Relaxed structures: amorphous Al93Hf7 oxynitride with 16% N

A learned potential made each cell by melting and quenching, and DFT then relaxed it at 0 K.

A cell of the glass, with its volume free (Al37Hf3N9O48), relaxed in r2SCAN+rVV10:
97
Lattice="10.103 0 0 0 10.103 0 0 0 10.103" pbc="T T T"
N 1.899 8.988 0.048
Al 4.903 6.35 0.217
O 8.21 1.403 0.339
O 3.147 6.264 0.438
O 4.674 8.091 0.45
Al 9.845 0.715 0.458
Al 4.007 2.968 0.651
O 5.853 0.277 0.95
O 8.434 4.08 0.903
Al 0.477 8.046 0.922
O 0.847 4.357 1.005
Al 3.009 7.966 1.156
N 9.219 9.253 1.179
Al 7.914 7.953 1.264
N 3.196 1.444 1.393
O 8.608 6.41 1.397
O 5.853 5.767 1.517
Al 7.522 0.239 1.617
Al 2.211 5.394 1.664
O 0.409 1.457 1.948
O 3.606 4.204 1.853
O 1.526 7.089 2.035
Al 4.531 0.331 2.133
Al 7.451 5.14 2.161
Hf 9.52 3.216 2.43
O 3.642 8.914 2.565
Al 1.943 1.823 2.709
O 6.374 3.691 2.7
O 7.128 8.686 2.653
Al 4.954 4.822 2.92
O 7.931 1.388 2.959
O 1.335 3.397 3.387
O 8.745 4.691 3.513
O 3.647 6.16 3.509
N 5.188 1.073 3.67
Al 6.541 2.311 3.717
O 6.648 6.008 3.854
Al 3.74 7.892 4
Al 6.931 7.804 4.187
O 2.378 1.045 4.274
Al 8.826 0.656 4.435
N 4.27 3.725 4.521
O 9.518 2.273 4.557
Al 3.906 1.92 4.737
O 5.3 8.327 4.764
Al 3.185 5.168 4.946
O 0.003 9.559 4.886
Al 8.063 5.447 5.014
O 8.384 7.225 5.121
O 2.564 8.314 5.149
Al 5.633 10.063 5.09
Al 0.725 3.355 5.153
Al 1.743 9.795 5.341
N 7.426 9.972 5.327
O 6.863 2.901 5.415
O 1.589 4.903 5.529
Al 5.465 4.168 5.876
Al 9.498 8.253 6.001
O 4.463 0.907 6.128
O 9.345 4.407 6.077
O 4.352 5.786 6.122
O 6.863 5.188 6.421
O 1.429 2.435 6.498
Al 8.268 3.041 6.597
O 0.399 7.082 6.848
Al 7.745 0.204 7.098
O 9.026 1.476 7.094
Al 0.715 5.325 7.076
O 1.368 9.754 7.135
O 4.617 3.379 7.288
Al 4.875 6.98 7.302
Al 0.671 1.27 7.534
O 6.261 8.06 7.531
O 8.768 8.89 7.54
Al 4.807 1.656 7.718
O 2.328 5.798 7.9
O 3.779 8.182 7.991
N 6.424 0.836 8.193
O 7.537 3.376 8.21
Al 3.694 4.667 8.228
Al 6.83 4.978 8.217
Hf 1.788 7.834 8.264
Al 7.791 7.709 8.393
O 0.152 4.459 8.602
N 5.195 5.692 8.661
O 8.097 6.038 8.776
O 3.85 0.707 8.869
Hf 5.351 9.297 9.12
N 0.905 1.559 9.358
Al 6.988 2.163 9.424
O 2.932 3.554 9.402
Al 1.175 3.413 9.555
O 0.301 6.966 9.62
Al 2.454 0.632 9.94
O 7.121 8.348 9.862
O 5.53 2.91 9.976
Al 9.381 5.444 10.006

A cell of the glass, with its volume free (Al40Hf3N10O51), relaxed in r2SCAN+rVV10:
104
Lattice="10.4028 0 0 0 10.4028 0 0 0 10.4028" pbc="T T T"
Al 7.661 0.851 0.141
O 4.182 6.291 0.077
O 7.677 9.436 0.281
Al 2.295 9.787 0.327
N 5.836 1.003 0.381
N 1.61 7.906 0.363
O 3.626 2.424 0.544
Al 2.388 3.623 0.501
Al 8.468 5.24 0.589
Al 0.293 1.31 1.006
Al 5.67 6.709 0.989
Al 2.786 6.719 1.122
O 0.822 3.014 1.223
O 5.57 8.507 1.282
O 8.917 1.279 1.396
O 9.998 5.657 1.369
Al 10.385 7.464 1.399
O 3.565 10.246 1.526
O 2.263 5.061 1.595
Al 4.556 1.395 1.742
O 7.858 4.084 1.705
O 1.169 0.11 1.916
Al 7.706 8.772 2.014
O 9.479 8.875 2.07
Al 0.66 4.544 2.171
O 5.34 5.808 2.501
O 3.391 7.544 2.576
Al 4.349 9.13 2.607
O 5.099 2.701 2.834
O 7.662 7.238 2.863
Hf 6.47 4.125 2.989
Al 8.319 1.107 3.129
O 0.667 7.332 3.144
O 7.237 10.066 3.16
Hf 0.492 9.416 3.407
O 4.606 0.495 3.58
Al 4.531 6.795 3.741
O 0.579 4.675 3.931
O 9.714 0.519 4.023
O 2.153 2.237 3.967
N 7.48 2.429 4.038
O 5.16 8.418 4.022
Al 3.039 0.844 4.461
Al 5.676 1.847 4.525
Al 7.825 6.783 4.537
O 2.203 9.711 4.517
Al 0.605 6.395 4.614
N 7.093 5.107 4.732
Al 6.399 9.479 4.69
Al 1.251 3.321 4.95
O 4.384 5.956 5.243
O 10.167 2.511 5.448
Hf 8.436 3.646 5.412
O 9.427 6.389 5.434
O 5.147 3.267 5.495
O 10.395 9.047 5.545
N 7.324 8.229 5.631
O 6.268 0.533 5.683
O 1.872 7.016 5.666
Al 10.117 0.754 5.789
O 3.698 1.317 6.001
Al 5.693 4.919 6.084
Al 1.744 8.985 6.208
N 2.049 4.131 6.387
Al 3.025 5.815 6.414
Al 8.877 8.872 6.457
Al 3.655 3.015 6.64
O 8.67 0.221 6.701
O 1.137 0.544 6.849
O 3.508 9.207 6.771
O 7.631 2.776 6.991
O 9.521 4.359 7.123
Al 7.142 1.082 7.266
O 4.321 4.544 7.34
Al 9.244 6.102 7.304
Al 6.836 7.571 7.331
N 6.76 5.751 7.402
Al 4.011 0.367 7.562
N 8.695 7.773 7.886
Al 1.002 4.346 7.966
O 3.4 6.646 7.998
O 1.387 8.523 7.978
O 5.542 1.191 8.104
O 3.169 1.95 8.281
O 0.396 6.002 8.31
Al 3.159 8.348 8.299
Al 1.419 1.386 8.376
Al 8.907 3.002 8.353
O 0.31 2.761 8.548
O 6.282 8.591 8.73
O 8.169 1.446 8.981
Al 3.958 5.212 8.99
Al 6.775 5.023 9.067
Al 0.536 7.556 9.164
O 2.364 4.398 9.323
N 3.709 9.705 9.36
O 5.365 3.983 9.516
O 8.358 4.259 9.474
Al 4.891 2.184 9.577
Al 7.938 7.987 9.603
O 1.119 0.62 9.943
Al 5.433 9.597 10.105
O 9.542 7.58 10.243
N 7.127 6.379 10.363

A cell of the glass, with its volume free (Al37Hf3N9O48), relaxed in r2SCAN+rVV10:
97
Lattice="10.1612 0 0 0 10.1612 0 0 0 10.1612" pbc="T T T"
O 3.442 4.358 0.064
Hf 5.019 2.978 0.249
O 0.484 0.355 0.418
O 6.954 7.247 0.387
O 9.897 7.658 0.392
O 6.223 4.655 0.539
Al 3.151 7.983 0.592
Al 8.532 6.572 0.757
O 0.773 3.256 0.922
O 3.293 2.074 1.302
Al 2.435 3.618 1.282
Al 5.773 8.151 1.324
O 6.31 9.988 1.359
Al 0.143 8.976 1.548
O 4.289 7.076 1.614
O 2.129 9.072 1.594
Al 7.512 1.258 1.744
Al 0.082 1.533 1.663
N 6.135 2.573 2.022
O 8.799 2.562 1.954
Al 9.75 4.056 1.986
Al 2.775 0.571 2.148
Al 6.941 4.369 2.082
O 9.094 0.086 2.159
N 8.564 5.423 2.242
O 2.917 4.647 2.66
Al 4.156 5.891 2.871
O 1.313 1.192 2.986
O 5.536 4.821 3.113
O 9.516 8.088 3.132
O 6.198 8.331 3.131
O 4.075 0.311 3.263
O 0.634 3.959 3.383
Al 5.753 10.016 3.439
Al 5.232 3.093 3.556
O 7.304 0.725 3.659
Al 8.898 6.513 3.804
Al 8.725 9.598 3.955
O 3.647 2.663 4.248
Al 2.312 3.9 4.257
O 4.329 6.892 4.294
Al 6.002 7.408 4.648
N 7.377 6.227 4.746
O 9.487 0.85 4.845
Al 1.019 1.25 4.815
O 6.255 2.904 4.956
Al 10.047 4.069 4.965
Al 3.922 1.007 5.131
Al 7.768 1.844 5.108
O 10.033 5.84 5.053
O 8.475 3.49 5.158
O 2.464 5.368 5.234
O 5.408 10.154 5.237
O 2.32 0.212 5.518
N 1.214 2.935 5.608
Al 6.964 4.589 5.566
N 8.096 8.84 5.617
Al 3.988 6.212 5.884
O 5.128 4.855 6.026
O 0.767 8.227 5.962
Al 1.221 6.403 6.14
Al 7.701 7.035 6.497
N 5.794 7.66 6.504
Al 6.613 9.636 6.487
O 4.207 1.902 6.713
O 7.357 1.24 6.754
O 2.844 7.163 6.839
Al 2.26 8.882 6.75
Al 9.498 8.961 6.813
Al 4.645 3.552 7.075
N 7.606 5.243 7.231
Hf 1.353 3.277 7.615
O 3.733 9.464 7.599
O 3.141 4.303 7.686
N 0.716 5.528 7.848
O 9.033 7.568 7.82
O 9.524 0.281 7.882
Al 3.629 0.979 8.107
O 9.427 3.05 8.114
Al 9.152 4.849 8.104
Al 4.949 8.22 8.096
Al 8.341 1.579 8.205
O 6.37 9.392 8.273
N 1.979 1.578 8.446
O 1.269 8.828 8.362
O 5.637 3.703 8.524
O 4.686 6.493 8.73
Al 0.822 0.295 8.89
Al 3.123 5.601 8.935
Al 0.496 7.224 8.884
Hf 6.501 5.559 8.956
O 4.81 1.265 9.374
Al 6.098 0.125 9.743
O 8.578 5.359 9.67
O 7.513 1.319 9.814
O 2.183 6.853 9.793
O 4.627 8.793 10.059

A cell of the glass, with its volume free (Al40Hf3N10O51), relaxed in r2SCAN+rVV10:
104
Lattice="10.5064 0 0 0 10.5064 0 0 0 10.5064" pbc="T T T"
Al 2.562 3.404 0.042
O 6.754 5.709 0.056
O 8.762 3.327 0.154
O 5.123 10.146 0.319
Al 3.118 6.647 0.569
O 0.874 3.516 0.687
O 3.374 4.939 0.719
N 10.172 0.546 0.807
Al 8.567 1.546 0.825
Al 8.02 8.349 0.775
Hf 5.047 1.676 0.912
O 6.214 7.846 0.935
O 5.866 3.584 1.17
O 0.128 6.107 1.554
Al 5.723 9.453 1.848
Al 6.722 6.247 1.874
O 8.311 6.978 1.866
O 3.428 2.789 1.958
Al 0.372 4.463 2.049
O 3.075 7.64 1.988
O 7.598 9.596 1.957
Al 4.451 4.323 2.099
Al 0.372 0.059 2.426
O 0.214 8.562 2.372
O 8.075 1.717 2.466
O 5.184 0.619 2.602
O 5.06 6.03 2.565
O 9.573 3.763 2.894
Al 9.699 7.16 2.897
Al 1.851 8.388 2.992
O 1.973 10.136 3.174
O 0.868 1.86 3.347
Al 2.331 2.872 3.307
O 1.681 4.514 3.268
O 5.13 8.809 3.379
Al 9.438 2.048 3.522
O 7.214 5.256 3.536
Al 4.15 7.367 3.598
Al 8.277 9.768 3.611
O 9.736 0.223 3.785
O 4.492 4.084 3.925
Al 8.669 4.49 4.195
O 8.831 8.155 4.213
Al 5.256 0.094 4.273
O 9.824 5.922 4.287
N 2.345 7.378 4.444
Al 5.705 5.249 4.454
N 7.075 10.413 4.762
O 2.858 2.398 4.901
Hf 1.871 0.608 5.02
Hf 1.415 5.527 5.054
O 5.047 6.746 5.092
O 5.507 1.809 5.188
N 8.662 2.825 5.163
O 3.774 10.28 5.239
Al 7.232 1.647 5.428
Al 4.442 3.152 5.542
Al 9.205 7.296 5.733
O 5.942 4.363 5.996
O 1.079 9.521 6.075
Al 1.833 7.974 6.152
O 2.934 5.249 6.305
O 0.459 1.318 6.403
Al 7.154 9.72 6.404
Al 9.976 2.717 6.517
N 0.536 4.181 6.487
N 0.356 6.941 6.545
O 8.42 5.722 6.708
O 5.641 8.912 6.701
Al 4.86 7.3 6.761
O 8.385 8.509 6.852
Al 4.055 9.851 6.952
O 7.48 0.944 7.149
O 3.756 3.004 7.235
Al 2.236 3.969 7.317
Al 6.838 5.039 7.347
N 3.272 8.141 7.298
O 2.631 0.544 7.389
Al 10.123 5.506 7.409
Al 0.89 10.483 7.583
O 5.887 6.434 7.996
O 4.979 0.343 8.158
Al 3.724 1.616 8.325
O 9.481 2.693 8.26
Al 7.808 2.083 8.515
Al 8.739 8.81 8.538
O 9.801 10.242 8.455
O 6.998 3.748 8.571
O 1.648 3.69 8.952
Al 2.667 8.141 9.008
O 10.033 5.377 9.201
O 1.555 9.523 9.18
O 7.044 8.836 9.258
Al 6.123 10.395 9.427
Al 10.335 3.606 9.657
Al 5.907 7.145 9.726
O 4.146 7.463 9.859
N 3.664 2.074 10.026
O 1.721 6.978 10.005
N 7.107 1.332 10.065
N 9.492 8.187 10.11
Al 0.031 9.818 10.08
Al 7.093 3.969 10.392
Al 0.01 6.67 10.367

A cell of the glass, with its volume free (Al37Hf3N9O48), relaxed in r2SCAN+rVV10:
97
Lattice="10.0502 0 0 0 10.0502 0 0 0 10.0502" pbc="T T T"
O 5.218 6.937 0.071
Al 3.564 7.772 0.196
O 9.141 0.824 0.412
O 0.244 4.024 0.42
O 7.959 8.054 0.357
Al 5.181 0.303 0.647
Al 3.983 5.21 0.725
Al 9.432 9.062 0.802
Al 2.06 0.079 0.948
O 2.922 3.738 0.854
Al 8.312 6.204 0.985
O 1.068 8.646 1.213
N 3.698 9.324 1.183
O 2.929 6.583 1.321
O 4.865 1.906 1.474
O 8.145 4.295 1.514
Al 6.312 7.956 1.505
O 9.911 6.317 1.65
Hf 6.347 3.288 1.779
Al 3.316 2.53 2.036
O 6.282 9.668 1.985
Al 8.694 1.23 2.057
Al 9.952 4.392 2.226
O 5.12 4.88 2.166
O 2.098 1.291 2.28
O 7.217 6.621 2.291
Al 1.46 6.838 2.265
O 8.932 9.545 2.45
O 9.825 2.474 2.672
O 5.052 7.497 2.841
N 7.254 1.855 3.023
O 1.471 5.071 2.975
Al 3.8 8.696 3
Al 5.931 5.991 3.395
O 3.485 3.198 3.617
Al 6.413 0.254 3.721
Al 0.984 1.652 3.677
O 2.352 7.757 3.717
O 9.06 4.544 3.846
O 4.536 10.023 3.997
Al 9.274 9.016 4.079
Al 7.994 3.14 4.163
Al 2.22 4.424 4.445
N 0.518 0.139 4.48
O 9.833 7.365 4.487
N 6.392 4.08 4.553
O 7.548 9.069 4.641
O 1.303 2.889 4.934
Al 4.663 3.581 4.868
Al 9.513 5.714 5.027
O 3.88 5.16 5.089
O 6.23 6.658 5.062
Al 1.528 7.285 5.278
Al 4.415 0.818 5.572
O 6.184 0.881 5.592
O 8.582 2.368 5.645
N 1.197 5.441 5.722
Al 6.824 8.097 5.936
Al 1.262 0.058 6.061
O 4.067 2.483 6.117
Al 4.714 6.432 6.073
Al 6.874 4.536 6.344
N 8.62 5.091 6.51
N 3.07 0.123 6.576
Hf 0.128 3.385 6.624
O 3.054 6.983 6.612
O 1.005 8.443 6.603
Al 7.386 1.585 6.677
O 5.193 8.224 6.655
O 0.697 1.277 7.195
O 5.675 5.552 7.315
Al 3.597 8.602 7.268
O 6.572 3.038 7.36
O 7.787 7.778 7.448
Al 2.039 5.561 7.474
O 8.068 0.499 7.855
Hf 2.769 1.809 7.912
N 1.832 3.687 7.876
Al 8.765 6.264 7.896
O 0.484 6.448 8.26
Al 0.98 8.125 8.347
O 9.243 2.814 8.409
Al 9.718 1.04 8.737
O 2.714 8.355 8.797
Al 7.607 9.066 8.773
Al 5.754 2.818 8.904
O 4.472 1.646 8.951
Al 6.075 5.755 9.036
O 9.754 9.107 8.98
O 2.876 5.61 9.128
N 7.887 5.513 9.324
O 6.021 9.49 9.411
O 1.691 1.006 9.51
Al 1.773 4.207 9.663
O 5.261 4.331 9.719
Al 8.59 3.749 9.781
O 7.1 2.6 10.044

A cell of the glass, with its volume free (Al39Hf2N9O49), relaxed in r2SCAN+rVV10:
99
Lattice="10.2732 0 0 0 10.2732 0 0 0 10.2732" pbc="T T T"
Al 3.846 1.194 0.037
O 1.65 7.568 0.093
O 5.98 5.622 0.184
O 6.672 8.266 0.186
Al 8.411 8.816 0.265
Al 6.6 1.074 0.569
O 4.169 7.319 0.579
Al 2.966 8.669 0.613
Al 7.041 4.289 0.652
O 2.422 1.901 0.913
O 8.804 4.68 0.872
Al 2.516 6.159 0.875
O 10.13 1.627 1.061
O 1.224 4.895 1.22
Al 5.851 7.06 1.421
O 4.914 1.017 1.488
N 9.342 8.951 1.833
Al 9.164 0.524 2.081
O 7.483 1.065 2.14
N 2.514 9.618 2.055
O 7.48 6.758 2.201
O 6.837 4.275 2.404
Al 8.424 5.301 2.59
Hf 1.153 2.036 2.707
N 2.293 6.732 2.664
Al 3.691 0.481 2.768
Hf 1.082 8.528 2.921
Al 1.079 5.32 3.012
Al 8.154 8.178 2.977
O 6.654 9.09 3.001
O 4.951 7.078 3.096
O 9.876 6.351 3.252
O 0.167 3.675 3.388
Al 6.409 0.577 3.539
N 10.248 0.71 3.535
O 2.83 1.644 3.832
Al 3.558 6.152 3.953
O 4.674 10.087 4.026
O 6.06 2.242 4.094
Al 6.244 4 4.05
Al 5.384 8.465 4.074
O 2.192 4.873 4.375
O 8.312 4.872 4.368
O 4.729 4.867 4.53
O 8.463 8.036 4.699
N 1.329 9.015 4.84
Al 9.43 3.506 4.89
Al 9.204 6.479 5.09
O 6.947 0.202 5.217
Al 0.168 0.128 5.274
O 8.619 2.106 5.32
Al 3.005 1.292 5.599
O 3.417 7.113 5.62
Al 6.944 1.957 5.685
O 5.991 8.019 5.674
O 6.491 3.857 5.897
Al 1.505 4.845 5.985
Al 1.714 7.744 6.024
Al 7.609 9.041 5.996
O 1.267 1.365 6.127
O 4.209 2.449 6.245
Al 4.528 4.225 6.243
N 0.495 6.39 6.16
N 0.052 3.836 6.471
O 9.298 9.773 6.506
O 8.233 6.191 6.64
Al 4.854 7.189 6.717
O 3.611 0.233 7.015
O 2.839 4.435 7.063
Al 6.969 5.075 7.1
O 6.481 1.868 7.445
Al 9.615 5.304 7.415
Al 0.358 2.29 7.498
N 5.248 5.525 7.494
Al 4.769 1.497 7.736
O 1.727 8.34 7.739
O 7.23 9.242 7.756
Al 2.354 9.942 8.119
O 9.072 1.634 8.158
Al 8.799 10.105 8.216
O 8.071 4.278 8.262
O 4.821 7.888 8.367
Al 7.67 2.582 8.532
O 1.086 0.768 8.62
Al 2.693 3.875 8.764
Al 0.614 7.601 8.944
O 3.803 2.437 8.964
O 10.24 5.95 8.973
Al 5.993 9.082 8.985
N 0.931 3.349 9.114
O 9.515 8.667 9.144
O 5.415 0.497 9.35
Al 4.753 6.203 9.253
O 3.255 5.269 9.715
O 3.146 9.908 9.686
O 7.942 0.177 9.98
Al 1.028 1.781 10.059
O 6.877 2.718 10.135
Al 0.053 4.618 10.191
